Relaxed structures from a DFT study of interstitial H in amorphous In-Ga-Zn oxide (In:Ga:Zn = 1:4:1)

They can include metastable forms and reference structures, such as a clean host or a free molecule. Learned potentials proposed many of the starting structures, and made any amorphous part.

A periodic cell (Ga48HIn12O102Zn12, charge +1), relaxed in HSE06:
175
Lattice="12.8583 0 0 0 12.8583 0 0 0 12.8583" pbc="T T T"
Ga 11.877 8.144 0.108
Ga 6.153 10.171 0.158
In 1.73 0.033 0.323
Ga 9.669 2.443 0.28
Ga 6.489 6.72 0.363
Ga 3.434 5.165 0.562
O 10.988 6.484 0.641
O 7.447 11.475 0.646
O 6.002 1.191 0.711
O 8.138 5.865 0.692
O 11.175 1.623 0.92
O 6.72 8.523 0.916
Zn 11.601 12.497 0.905
O 4.136 3.455 0.991
O 1.488 2.114 1.226
Ga 5.037 12.455 1.266
Zn 7.027 4.302 1.499
O 5.062 10.609 1.636
Ga 9.007 11.369 1.633
O 3.428 0.424 1.734
O 8.599 2.881 1.728
O 2.025 8.903 1.723
O 0.47 12.216 1.831
Ga 3.137 2.301 2.013
In 12.548 2.739 2.016
O 5.926 5.97 1.986
O 11.782 8.771 1.976
O 3.008 5.77 2.308
Zn 7.06 1.533 2.376
Ga 11.314 5.999 2.368
Zn 3.599 9.681 2.373
O 10.559 11.957 2.533
O 11.067 4.192 2.573
Ga 0.609 8.221 2.629
O 8.856 9.708 2.583
O 0.213 6.399 2.798
In 6.865 8.768 2.956
O 8.226 12.807 3.025
O 6.454 3.192 3.094
Ga 4.593 6.44 3.114
O 5.623 0.012 3.19
Ga 9.427 3.55 3.205
Ga 10.371 8.873 3.183
O 10.14 7.03 3.414
Ga 1.615 5.407 3.53
O 4.68 8.288 3.464
Ga 0.338 12.849 3.491
O 11.926 1.33 3.6
O 0.961 3.694 3.578
Ga 10.015 0.45 3.687
O 3.694 2.475 3.79
In 3.74 0.049 4.031
Ga 6.955 11.983 4.104
O 3.39 10.719 4.154
O 1.816 0.605 4.35
Ga 5.19 3.547 4.284
O 0.743 8.766 4.326
O 9.616 2.142 4.409
O 8.611 4.651 4.369
O 6.367 10.256 4.389
O 4.697 5.296 4.548
Ga 8.777 6.415 4.512
O 7.281 7.476 4.524
Zn 1.84 2.529 4.837
Zn 1.564 10.416 4.766
O 12.854 11.651 4.884
O 10.66 9.337 5.038
Ga 4.701 9.579 5.032
O 2.164 6.213 5.09
Zn 11.658 2.504 5.162
O 9.994 12.347 5.323
Ga 11.234 11.011 5.463
O 11.021 4.101 5.947
O 7.231 12.467 5.891
O 4.509 0.486 5.959
Zn 9.191 3.355 6.046
O 5.434 3.142 6.149
In 1.149 7.754 6.109
O 9.161 7.076 6.225
O 4.629 8.169 6.299
In 3.886 6.095 6.352
O 12.094 7.003 6.359
O 12.642 1.638 6.515
Ga 10.637 8.077 6.509
O 2.351 2.623 6.647
O 1.616 9.802 6.621
O 4.562 10.695 6.689
Ga 4.028 2.036 6.803
In 7.198 7.535 6.757
Ga 5.638 12.192 6.819
Ga 8.875 12.754 6.774
In 0.368 12.657 6.998
Ga 11.749 5.288 7.085
O 5.869 5.97 7.091
O 11.768 11.208 7.24
O 8.16 4.354 7.274
O 9.258 1.553 7.41
Ga 6.363 4.199 7.354
Ga 2.845 10.753 7.544
O 0.564 4.82 7.629
O 2.315 7.133 7.742
O 2.239 12.44 7.727
O 6.623 9.188 7.99
O 9.03 11.337 7.967
In 0.627 2.764 8.08
O 3.648 4.805 8.059
Ga 4.828 8.777 8.075
O 10.625 8.774 8.22
O 10.605 5.868 8.405
Ga 10.626 10.589 8.527
O 6.25 12.35 8.525
O 4.431 1.893 8.588
Ga 1.981 5.386 8.652
Ga 8.95 5.175 8.828
O 7.731 6.648 8.807
H 0.226 9.154 8.798
O 3.381 9.62 8.889
Ga 9.979 2.204 8.975
O 11.547 3.133 8.998
O 0.463 0.863 9.159
O 5.946 4.088 9.23
In 7.45 10.719 9.245
Zn 5.843 6.034 9.304
Ga 4.035 3.529 9.414
O 4.596 7.465 9.438
O 0.381 8.432 9.414
Ga 2.277 8.101 9.503
Ga 5.24 0.6 9.639
O 2.021 3.533 9.571
O 8.861 3.509 9.71
Ga 2.039 12.84 9.736
In 11.285 7.307 9.812
O 3.842 12.315 9.823
O 1.371 11.151 10.113
O 2.106 6.364 10.218
O 11.024 11.009 10.243
O 10.562 0.971 10.303
Ga 8.019 7.512 10.448
O 8.356 9.283 10.443
Zn 7.245 3.276 10.688
Ga 12.385 1.215 10.762
Zn 11.565 4.011 10.79
O 12.287 5.781 10.808
O 9.348 6.257 10.759
O 7.966 12.059 10.763
O 6.174 1.476 10.932
In 3.733 10.756 11.139
Ga 12.713 11.002 11.091
O 3.93 3.188 11.237
O 6.502 6.943 11.319
Ga 4.638 7.774 11.31
O 2.852 8.693 11.311
O 2.182 1.048 11.372
Ga 1.954 2.973 11.422
O 5.401 9.485 11.445
Ga 9.595 12.679 11.371
O 0.065 2.776 11.506
O 10.78 8.348 11.537
Zn 9.796 9.946 11.552
Ga 1.002 6.044 11.669
O 12.606 12.665 11.965
Ga 6.97 0.136 12.162
O 10.18 3.935 12.225
O 5.315 11.954 12.258
O 8.665 1.098 12.381
O 6.629 3.799 12.428
Ga 5.239 2.64 12.472
O 1.901 4.651 12.492
Ga 9.613 5.663 12.517
O 12.82 9.832 12.472
O 4.432 6.535 12.686
O 0.753 7.445 12.809
Ga 1.701 9.228 12.77
O 2.536 10.976 12.792
O 10.052 11.459 12.774

A periodic cell (Ga48HIn12O102Zn12, charge +1), relaxed in r2SCAN:
175
Lattice="12.8583 0 0 0 12.8583 0 0 0 12.8583" pbc="T T T"
O 0.719 7.471 0.011
O 2.593 10.944 0.019
Ga 6.157 10.149 0.111
Ga 9.653 2.484 0.216
Ga 11.833 8.127 0.167
Ga 6.49 6.708 0.344
In 1.687 12.852 0.278
Ga 3.401 5.146 0.56
O 7.466 11.461 0.603
O 6.037 1.182 0.676
O 11.415 1.946 0.681
O 8.153 5.848 0.701
O 10.999 6.447 0.685
Zn 11.88 11.543 0.784
O 6.74 8.507 0.881
O 4.137 3.446 0.983
Ga 5.057 12.438 1.228
O 1.466 2.078 1.275
Zn 7.047 4.3 1.49
O 5.121 10.588 1.645
Ga 9.018 11.383 1.608
O 3.444 0.408 1.69
O 8.668 2.81 1.735
O 2.006 8.899 1.8
O 0.572 12.023 1.858
Ga 3.15 2.271 1.999
O 5.919 5.96 1.968
O 11.737 8.822 2.01
In 12.629 2.853 2.176
Zn 7.074 1.504 2.35
O 2.977 5.787 2.304
Zn 3.6 9.724 2.341
Ga 11.284 6.002 2.431
O 10.626 11.947 2.438
O 8.819 9.74 2.601
O 11.055 4.202 2.668
Ga 0.564 8.247 2.689
O 0.186 6.421 2.862
In 6.828 8.785 2.935
O 8.26 12.776 2.984
O 6.483 3.182 3.052
Ga 4.581 6.449 3.088
O 5.659 0.019 3.153
Ga 9.406 3.527 3.243
Ga 10.31 8.88 3.221
O 10.084 7.033 3.428
Ga 0.316 12.834 3.425
O 11.907 1.331 3.533
O 4.657 8.292 3.462
Ga 10.045 0.408 3.637
Ga 1.633 5.472 3.589
O 1.009 3.749 3.67
O 3.716 2.439 3.779
In 3.752 0.064 3.994
O 3.403 10.738 4.121
Ga 6.972 11.959 4.074
O 1.799 0.609 4.292
Ga 5.209 3.527 4.252
O 9.623 2.1 4.426
O 8.557 4.62 4.392
O 0.643 8.854 4.369
O 6.353 10.25 4.409
O 4.657 5.265 4.499
Ga 8.716 6.393 4.517
O 7.235 7.478 4.522
Zn 1.581 10.474 4.711
Zn 1.814 2.487 4.886
O 12.836 11.675 4.858
Ga 4.674 9.575 5.049
O 2.163 6.326 5.133
O 10.604 9.33 5.063
Zn 11.597 2.436 5.201
O 10.007 12.331 5.281
Ga 11.243 10.988 5.461
O 7.251 12.483 5.848
O 4.531 0.501 5.926
O 11.019 4.084 5.945
O 5.47 3.153 6.129
Zn 9.197 3.329 6.081
O 9.134 7.027 6.229
In 1.104 7.872 6.159
In 3.896 6.064 6.318
O 12.072 6.994 6.319
O 4.506 8.164 6.331
O 12.776 1.642 6.422
Ga 10.603 8.042 6.515
O 1.623 9.941 6.586
O 2.416 2.706 6.654
O 4.574 10.714 6.669
Ga 8.892 12.741 6.74
Ga 4.068 2.04 6.789
In 7.191 7.556 6.778
Ga 5.66 12.199 6.783
O 5.872 5.961 7.044
In 0.429 12.617 6.95
Ga 11.748 5.284 7.085
O 11.764 11.229 7.232
Ga 6.405 4.211 7.339
O 8.2 4.37 7.294
O 9.297 1.544 7.374
O 0.578 4.845 7.621
Ga 2.888 10.784 7.565
O 2.316 12.499 7.716
O 2.052 7.306 7.909
O 9.029 11.318 7.927
O 6.556 9.19 7.993
In 0.662 2.782 8.055
O 3.589 4.931 8.104
Ga 4.76 8.716 8.13
O 10.543 8.751 8.215
O 10.646 5.902 8.43
Ga 10.63 10.563 8.502
O 6.302 12.413 8.479
O 4.412 1.931 8.59
Ga 1.919 5.516 8.698
O 7.719 6.644 8.792
O 11.547 3.153 8.912
Ga 8.993 5.199 8.861
O 3.355 9.636 8.929
Ga 9.998 2.182 8.96
O 0.497 0.847 9.106
O 5.939 4.079 9.209
In 7.434 10.732 9.214
Zn 5.855 6.008 9.343
Ga 3.999 3.582 9.4
O 4.597 7.403 9.445
Ga 5.289 0.646 9.612
O 1.99 3.574 9.601
Ga 1.96 8.28 9.607
Ga 2.113 0.027 9.699
O 8.883 3.49 9.7
In 11.348 7.398 9.833
O 3.909 12.355 9.821
O 0.181 8.815 9.868
O 11.011 10.974 10.234
O 1.54 11.189 10.18
O 10.598 0.94 10.273
O 2.019 6.457 10.287
Ga 7.985 7.5 10.44
O 8.293 9.274 10.433
Ga 12.437 1.03 10.729
Zn 7.261 3.298 10.665
Zn 11.555 3.991 10.701
O 9.326 6.251 10.737
O 8.031 12.059 10.74
Ga 12.792 10.581 10.818
O 6.235 1.489 10.921
O 12.231 5.772 10.857
In 3.699 10.76 11.119
O 3.936 3.229 11.234
O 6.481 6.893 11.315
Ga 4.544 7.749 11.292
O 2.185 1.077 11.362
Ga 1.931 2.978 11.422
O 2.791 8.715 11.357
O 5.36 9.445 11.428
Ga 9.704 12.596 11.362
O 12.85 2.673 11.485
Zn 9.716 9.892 11.535
O 10.7 8.306 11.629
Ga 0.944 6.056 11.724
O 12.643 12.498 11.922
Ga 7.027 0.114 12.14
O 10.15 3.956 12.143
O 5.341 11.932 12.229
O 8.786 1.004 12.438
O 6.669 3.783 12.428
Ga 5.254 2.639 12.452
O 1.831 4.619 12.525
Ga 9.625 5.688 12.498
O 12.767 9.906 12.587
O 4.381 6.52 12.681
H 11.985 2.237 12.761
O 10.071 11.327 12.773
Ga 1.693 9.24 12.852

A periodic cell (Ga48HIn12O102Zn12, charge +1), relaxed in HSE06:
175
Lattice="12.8583 0 0 0 12.8583 0 0 0 12.8583" pbc="T T T"
O 0.717 7.47 0.003
O 2.577 10.956 0.001
Ga 6.144 10.156 0.133
Ga 9.646 2.498 0.221
Ga 11.835 8.121 0.159
Ga 6.493 6.727 0.349
In 1.676 12.856 0.281
Ga 3.404 5.147 0.558
O 7.462 11.461 0.607
O 6.025 1.182 0.676
O 11.41 1.981 0.687
O 8.145 5.856 0.691
O 10.987 6.453 0.687
Zn 11.874 11.57 0.764
O 6.729 8.518 0.913
O 4.123 3.441 0.971
Ga 5.042 12.445 1.224
O 1.457 2.079 1.298
Zn 7.039 4.302 1.48
O 5.097 10.605 1.642
Ga 9.013 11.381 1.604
O 3.437 0.411 1.689
O 8.67 2.829 1.739
O 2.009 8.9 1.784
O 0.561 12.039 1.856
Ga 3.146 2.268 1.998
O 5.908 5.958 1.952
O 11.745 8.808 2.006
In 12.63 2.847 2.196
O 2.984 5.784 2.304
Zn 7.063 1.51 2.35
Ga 11.293 6.007 2.425
Zn 3.603 9.712 2.361
O 10.606 11.973 2.418
O 8.832 9.739 2.602
O 11.066 4.208 2.666
Ga 0.574 8.243 2.674
O 0.195 6.42 2.85
In 6.842 8.787 2.956
O 8.247 12.779 2.997
O 6.486 3.188 3.061
Ga 4.586 6.449 3.083
O 5.645 0.02 3.161
Ga 9.422 3.532 3.242
Ga 10.322 8.879 3.216
O 10.096 7.036 3.428
Ga 0.324 12.839 3.427
O 11.913 1.329 3.541
O 4.67 8.288 3.466
Ga 10.033 0.409 3.635
Ga 1.636 5.472 3.585
O 1.012 3.754 3.672
O 3.722 2.449 3.772
In 3.752 0.056 3.998
O 3.401 10.735 4.132
Ga 6.96 11.968 4.08
O 1.813 0.616 4.272
Ga 5.208 3.533 4.251
O 9.632 2.104 4.417
O 8.584 4.633 4.388
O 0.677 8.826 4.357
O 6.347 10.256 4.401
O 4.666 5.273 4.497
Ga 8.729 6.404 4.519
O 7.252 7.486 4.529
Zn 1.574 10.461 4.723
Zn 1.843 2.492 4.873
O 12.846 11.68 4.859
O 2.169 6.305 5.138
O 10.634 9.337 5.053
Ga 4.674 9.575 5.053
Zn 11.587 2.414 5.226
O 10.006 12.33 5.277
Ga 11.252 11.001 5.455
O 4.533 0.5 5.927
O 7.247 12.472 5.858
O 11.024 4.075 5.964
O 5.46 3.168 6.131
Zn 9.193 3.358 6.075
In 1.115 7.852 6.149
O 9.143 7.051 6.224
In 3.908 6.069 6.309
O 12.081 6.989 6.323
O 4.484 8.168 6.332
O 12.762 1.628 6.454
Ga 10.622 8.049 6.505
O 1.623 9.908 6.586
O 2.409 2.672 6.657
O 4.568 10.712 6.668
Ga 8.893 12.739 6.738
Ga 4.072 2.04 6.787
In 7.212 7.55 6.796
Ga 5.653 12.192 6.787
O 5.876 5.979 7.043
In 0.419 12.622 6.983
Ga 11.751 5.284 7.09
O 11.762 11.238 7.223
Ga 6.391 4.227 7.344
O 8.185 4.372 7.299
O 9.298 1.534 7.381
O 0.571 4.834 7.638
Ga 2.878 10.761 7.56
O 2.295 12.465 7.729
O 2.047 7.298 7.904
O 9.034 11.316 7.926
O 6.557 9.181 7.985
In 0.66 2.778 8.062
O 3.588 4.923 8.083
Ga 4.761 8.705 8.127
O 10.566 8.751 8.201
O 10.646 5.899 8.434
Ga 10.637 10.558 8.491
O 6.278 12.384 8.488
O 4.432 1.929 8.582
Ga 1.928 5.514 8.684
O 7.724 6.639 8.801
O 11.552 3.136 8.928
Ga 8.994 5.195 8.862
O 3.356 9.624 8.923
Ga 10.001 2.177 8.962
O 0.501 0.848 9.12
O 5.928 4.091 9.206
In 7.446 10.733 9.204
Ga 3.997 3.574 9.39
Zn 5.867 6.017 9.368
O 4.606 7.409 9.456
Ga 5.277 0.635 9.614
O 2.001 3.565 9.591
Ga 1.965 8.271 9.6
Ga 2.098 0.011 9.719
O 8.879 3.486 9.689
In 11.355 7.392 9.832
O 3.893 12.358 9.845
O 0.186 8.793 9.862
O 11.033 10.957 10.213
O 1.53 11.176 10.183
O 10.594 0.935 10.281
O 2.021 6.452 10.274
Ga 7.993 7.506 10.442
O 8.297 9.277 10.413
Ga 12.432 1.034 10.738
Zn 7.25 3.277 10.651
Zn 11.562 3.995 10.711
O 9.327 6.258 10.74
O 8.026 12.058 10.742
Ga 12.794 10.545 10.803
O 6.229 1.476 10.916
O 12.239 5.777 10.856
In 3.696 10.759 11.128
O 3.937 3.206 11.22
O 6.49 6.917 11.324
Ga 4.534 7.757 11.298
O 2.172 1.076 11.372
Ga 1.933 2.976 11.411
O 2.783 8.716 11.353
Ga 9.68 12.619 11.376
O 12.855 2.675 11.487
O 5.338 9.448 11.462
Zn 9.737 9.9 11.505
O 10.711 8.307 11.617
Ga 0.954 6.06 11.715
O 12.646 12.514 11.933
Ga 7.014 0.11 12.141
O 10.138 3.963 12.14
O 5.342 11.933 12.234
O 8.77 1.024 12.44
Ga 5.249 2.638 12.449
O 6.665 3.769 12.42
O 1.847 4.625 12.506
Ga 9.618 5.691 12.497
O 12.764 9.901 12.577
O 4.382 6.516 12.67
H 11.978 2.259 12.771
Ga 1.688 9.249 12.845
O 10.059 11.337 12.757

A periodic cell (Ga48HIn12O102Zn12, charge -1), relaxed in r2SCAN:
175
Lattice="12.8583 0 0 0 12.8583 0 0 0 12.8583" pbc="T T T"
O 0.739 7.379 0.053
Ga 6.148 10.134 0.11
O 2.636 10.884 0.068
Ga 11.857 8.109 0.17
Ga 9.627 2.381 0.294
Ga 6.461 6.69 0.34
In 1.722 12.785 0.313
Ga 3.446 5.14 0.577
O 7.45 11.443 0.607
O 6.003 1.155 0.699
O 11.194 1.516 0.714
O 8.117 5.829 0.699
O 10.944 6.465 0.747
O 6.711 8.488 0.886
Zn 11.663 12.347 0.861
In 12.559 3.035 0.976
O 4.093 3.39 0.954
H 12.813 4.706 1.125
O 1.446 1.951 1.339
Ga 5.058 12.416 1.284
Zn 7.04 4.284 1.498
O 8.594 2.83 1.747
O 5.143 10.559 1.675
Ga 8.998 11.392 1.652
O 3.437 0.361 1.759
O 2.019 8.836 1.805
O 5.842 5.917 1.937
O 0.503 12.12 1.875
Ga 3.113 2.246 2.017
O 11.752 8.805 1.992
O 2.955 5.72 2.322
Zn 3.581 9.724 2.328
Zn 7.088 1.479 2.369
Ga 11.299 5.874 2.456
O 10.558 11.997 2.503
O 8.822 9.717 2.584
Ga 0.548 8.22 2.687
O 10.956 4.137 2.897
In 6.813 8.824 2.936
O 6.372 3.135 2.978
O 0.158 6.419 2.959
O 8.218 12.758 2.995
Ga 4.545 6.436 3.097
O 5.627 0.004 3.2
Ga 10.327 8.849 3.186
Ga 9.259 3.536 3.327
Ga 0.268 0.176 3.394
O 10.119 7.017 3.441
O 4.646 8.28 3.462
O 11.78 1.375 3.63
Ga 1.595 5.43 3.629
Ga 10.059 0.517 3.717
O 3.677 2.422 3.801
O 0.934 3.769 3.907
In 3.718 0.057 4.025
O 3.382 10.726 4.116
Ga 6.963 11.977 4.117
Ga 5.198 3.514 4.245
O 8.297 4.712 4.286
O 0.621 8.859 4.354
O 6.323 10.266 4.436
O 1.761 0.561 4.452
O 9.304 2.083 4.467
O 4.677 5.254 4.507
Ga 8.719 6.412 4.494
O 7.271 7.562 4.532
Zn 12.011 3.105 4.576
Zn 1.522 10.502 4.649
O 12.794 11.698 4.755
Zn 1.814 2.488 4.994
O 10.607 9.343 5.036
Ga 4.645 9.568 5.043
O 2.234 6.369 5.105
O 9.944 12.308 5.29
Ga 11.231 11.014 5.422
O 11.046 4.125 5.909
O 7.241 12.452 5.906
O 4.53 0.447 5.959
O 5.539 3.125 6.103
In 1.134 7.869 6.128
Zn 9.427 3.072 6.187
O 9.16 7.026 6.225
O 12.801 1.858 6.301
In 3.945 6.07 6.319
O 12.097 7.009 6.318
O 4.584 8.147 6.323
Ga 10.623 8.063 6.475
O 1.663 9.908 6.514
In 0.448 12.79 6.643
O 2.509 2.716 6.73
O 4.533 10.677 6.711
Ga 4.144 2.025 6.782
In 7.219 7.582 6.755
Ga 5.653 12.137 6.824
Ga 8.899 12.694 6.777
O 5.964 5.923 7.001
Ga 11.753 5.309 7.071
O 11.819 11.329 7.173
Ga 6.546 4.18 7.268
O 8.347 4.263 7.29
O 9.321 1.463 7.493
O 0.578 4.853 7.636
Ga 2.807 10.8 7.575
O 2.187 12.495 7.709
O 2.097 7.288 7.878
O 6.586 9.205 7.98
O 9.082 11.284 7.962
In 0.644 2.783 8.053
O 3.655 4.973 8.114
Ga 4.77 8.783 8.099
O 10.613 8.779 8.173
O 10.677 5.906 8.452
Ga 10.75 10.592 8.464
O 6.302 12.341 8.515
O 4.51 1.919 8.572
Ga 1.953 5.501 8.681
O 7.774 6.635 8.791
Ga 9.032 5.169 8.873
O 3.327 9.635 8.914
O 11.545 3.153 8.986
Ga 10.013 2.16 9.052
O 6.016 4.08 9.148
O 0.487 0.947 9.22
Zn 5.878 6.019 9.232
In 7.494 10.677 9.239
Ga 4.078 3.578 9.342
O 4.649 7.437 9.401
Ga 5.283 0.6 9.617
O 2.051 3.568 9.552
Ga 1.979 8.26 9.585
Ga 2.059 0.037 9.695
O 8.914 3.484 9.785
In 11.411 7.415 9.816
O 0.214 8.81 9.808
O 3.87 12.342 9.771
O 11.07 10.95 10.217
O 1.565 11.192 10.227
O 2.025 6.448 10.264
O 10.613 0.948 10.369
Ga 8.032 7.46 10.47
O 8.354 9.238 10.477
Zn 7.241 3.284 10.67
O 7.992 12.039 10.743
Zn 11.55 4 10.753
O 9.322 6.162 10.782
Ga 12.445 1.1 10.861
O 6.205 1.459 10.926
O 12.249 5.767 10.873
Ga 12.815 10.602 10.876
In 3.675 10.759 11.113
O 4.011 3.21 11.169
O 6.487 6.901 11.307
Ga 4.588 7.747 11.256
O 2.818 8.688 11.343
O 2.244 1.063 11.397
Ga 2.058 2.964 11.354
O 5.372 9.462 11.402
Ga 9.62 12.642 11.396
Zn 9.822 9.919 11.545
O 0.09 2.75 11.59
O 10.713 8.269 11.619
Ga 0.979 6.016 11.724
O 12.7 12.494 11.944
Ga 6.966 0.09 12.149
O 10.275 3.903 12.328
O 5.294 11.919 12.255
O 8.636 1.057 12.373
O 6.639 3.776 12.422
O 1.966 4.601 12.43
Ga 5.254 2.604 12.46
O 12.835 9.796 12.532
Ga 9.63 5.642 12.556
O 4.388 6.53 12.665
Ga 1.71 9.171 12.85
O 10.057 11.414 12.771

A periodic cell (Ga48HIn12O102Zn12, charge -1), relaxed in HSE06:
175
Lattice="12.8583 0 0 0 12.8583 0 0 0 12.8583" pbc="T T T"
O 0.738 7.378 0.049
O 2.611 10.902 0.045
Ga 6.138 10.141 0.132
Ga 11.861 8.104 0.17
Ga 9.627 2.392 0.289
In 1.71 12.791 0.311
Ga 6.475 6.713 0.351
Ga 3.444 5.139 0.575
O 7.448 11.444 0.613
O 5.996 1.156 0.69
O 11.197 1.537 0.701
O 8.117 5.833 0.688
O 10.941 6.466 0.752
In 12.591 3.022 0.902
O 4.096 3.394 0.942
O 6.71 8.503 0.922
Zn 11.651 12.37 0.86
H 12.78 4.684 1.137
O 1.476 1.974 1.276
Ga 5.046 12.422 1.274
Zn 7.028 4.285 1.471
O 3.434 0.365 1.746
O 8.598 2.84 1.739
O 5.117 10.574 1.669
Ga 8.991 11.399 1.66
O 2.024 8.839 1.792
O 5.842 5.924 1.925
O 0.482 12.168 1.875
Ga 3.122 2.244 2.01
O 11.762 8.793 1.999
O 2.962 5.718 2.325
Zn 7.081 1.483 2.359
Zn 3.585 9.711 2.358
Ga 11.298 5.891 2.462
O 10.54 12.023 2.503
O 8.834 9.724 2.594
Ga 0.563 8.214 2.681
O 10.922 4.173 2.928
O 6.396 3.146 2.984
O 0.169 6.413 2.953
In 6.828 8.828 2.96
O 8.206 12.76 3.005
Ga 4.553 6.435 3.09
O 5.617 0.005 3.196
Ga 10.339 8.858 3.189
Ga 9.224 3.549 3.327
Ga 0.255 0.179 3.421
O 10.122 7.034 3.447
O 4.659 8.274 3.47
Ga 1.605 5.424 3.633
Ga 10.051 0.53 3.727
O 11.77 1.377 3.657
O 3.695 2.425 3.781
O 0.949 3.77 3.923
In 3.72 0.06 4.016
O 3.382 10.724 4.133
Ga 6.949 11.987 4.119
Ga 5.199 3.513 4.231
O 8.298 4.736 4.296
O 0.67 8.842 4.348
O 1.783 0.574 4.389
O 6.314 10.274 4.426
O 9.291 2.095 4.46
Zn 11.985 3.175 4.489
O 4.686 5.256 4.498
Ga 8.727 6.429 4.502
O 7.289 7.585 4.553
Zn 1.519 10.506 4.681
O 12.807 11.72 4.802
Zn 1.761 2.45 5.035
O 10.641 9.352 5.036
Ga 4.647 9.566 5.05
O 2.24 6.351 5.119
O 9.938 12.31 5.296
Ga 11.232 11.031 5.428
O 11.074 4.102 5.933
O 7.234 12.442 5.912
O 4.534 0.445 5.952
O 5.548 3.133 6.091
In 1.147 7.856 6.125
Zn 9.442 3.067 6.191
O 9.17 7.048 6.228
O 0.007 1.827 6.325
In 3.962 6.06 6.304
O 12.108 7.007 6.32
O 4.554 8.144 6.328
Ga 10.643 8.068 6.473
O 1.646 9.891 6.534
O 2.537 2.74 6.731
O 4.53 10.671 6.709
Ga 4.158 2.028 6.766
In 7.239 7.579 6.773
Ga 5.643 12.132 6.824
Ga 8.89 12.688 6.78
In 0.407 12.771 6.756
O 5.975 5.933 6.993
Ga 11.762 5.309 7.077
O 11.788 11.327 7.189
Ga 6.551 4.186 7.257
O 8.349 4.259 7.29
O 9.325 1.45 7.498
Ga 2.808 10.776 7.575
O 0.576 4.852 7.664
O 2.188 12.465 7.72
O 2.079 7.296 7.888
O 6.581 9.19 7.98
O 9.069 11.275 7.963
In 0.658 2.789 8.056
O 3.664 4.986 8.11
Ga 4.765 8.762 8.102
O 10.623 8.77 8.171
O 10.683 5.901 8.459
Ga 10.727 10.575 8.476
O 6.281 12.315 8.519
O 4.527 1.911 8.556
Ga 1.965 5.515 8.673
O 7.773 6.621 8.799
Ga 9.036 5.166 8.866
O 3.333 9.624 8.914
O 11.553 3.13 8.988
Ga 10.015 2.154 9.053
O 6.01 4.077 9.13
O 0.485 0.927 9.198
Zn 5.874 6.014 9.222
In 7.49 10.674 9.237
Ga 4.075 3.565 9.323
O 4.659 7.435 9.417
O 2.067 3.559 9.542
Ga 5.276 0.592 9.614
Ga 1.97 8.261 9.59
Ga 2.055 0.017 9.703
O 8.915 3.482 9.771
In 11.41 7.41 9.829
O 0.206 8.795 9.818
O 3.865 12.34 9.797
O 11.071 10.938 10.215
O 1.554 11.175 10.217
O 2.024 6.448 10.261
O 10.609 0.937 10.365
Ga 8.03 7.457 10.471
O 8.354 9.234 10.458
Zn 7.232 3.265 10.646
Zn 11.549 4.008 10.74
O 7.991 12.03 10.746
Ga 12.445 1.088 10.839
O 9.325 6.172 10.785
O 6.206 1.445 10.916
O 12.253 5.772 10.876
Ga 12.811 10.588 10.875
In 3.674 10.756 11.123
O 4.013 3.181 11.152
Ga 2.067 2.955 11.342
O 6.493 6.925 11.327
Ga 4.582 7.747 11.267
O 2.812 8.691 11.343
O 2.217 1.055 11.381
O 5.351 9.46 11.439
Ga 9.609 12.649 11.404
Zn 9.819 9.919 11.54
O 0.093 2.742 11.558
O 10.717 8.271 11.623
Ga 0.985 6.019 11.719
O 12.698 12.497 11.936
Ga 6.963 0.087 12.147
O 10.266 3.908 12.313
O 5.3 11.918 12.258
O 8.631 1.066 12.371
O 6.639 3.766 12.403
O 1.967 4.598 12.418
Ga 5.254 2.604 12.452
O 12.833 9.787 12.53
Ga 9.632 5.645 12.554
O 4.383 6.526 12.661
Ga 1.707 9.179 12.845
O 10.045 11.421 12.77
